Relaxed crystal structures

MgCO3 (P213), relaxed in r2SCAN:
{"group": "P2_13", "cell": {"a": 5.77}, "sites": [["Mg", "4a", 0.0495, 0.0495, 0.0495], ["C", "4a", 0.4666, 0.4666, 0.4666], ["O", "12b", 0.3019, 0.613, 0.4982]]}

Mg4O(SO4)3 (P-43m), relaxed in r2SCAN:
{"group": "P-43m", "cell": {"a": 7.793}, "sites": [["Mg", "4e", 0.1493, 0.1493, 0.1493], ["S", "3d", 0.5, 0, 0], ["O", "1a", 0, 0, 0], ["O", "12i", 0.109, 0.109, 0.3907]]}

Mg2TiO4 (Pbam), relaxed in r2SCAN:
{"group": "Pbam", "cell": {"a": 5.089, "b": 9.532, "c": 2.941}, "sites": [["Ti", "2a", 0, 0, 0], ["Mg", "4h", 0.0209, 0.2903, 0.5], ["O", "4h", 0.2095, 0.0786, 0.5], ["O", "4g", 0.2941, 0.3245, 0]]}
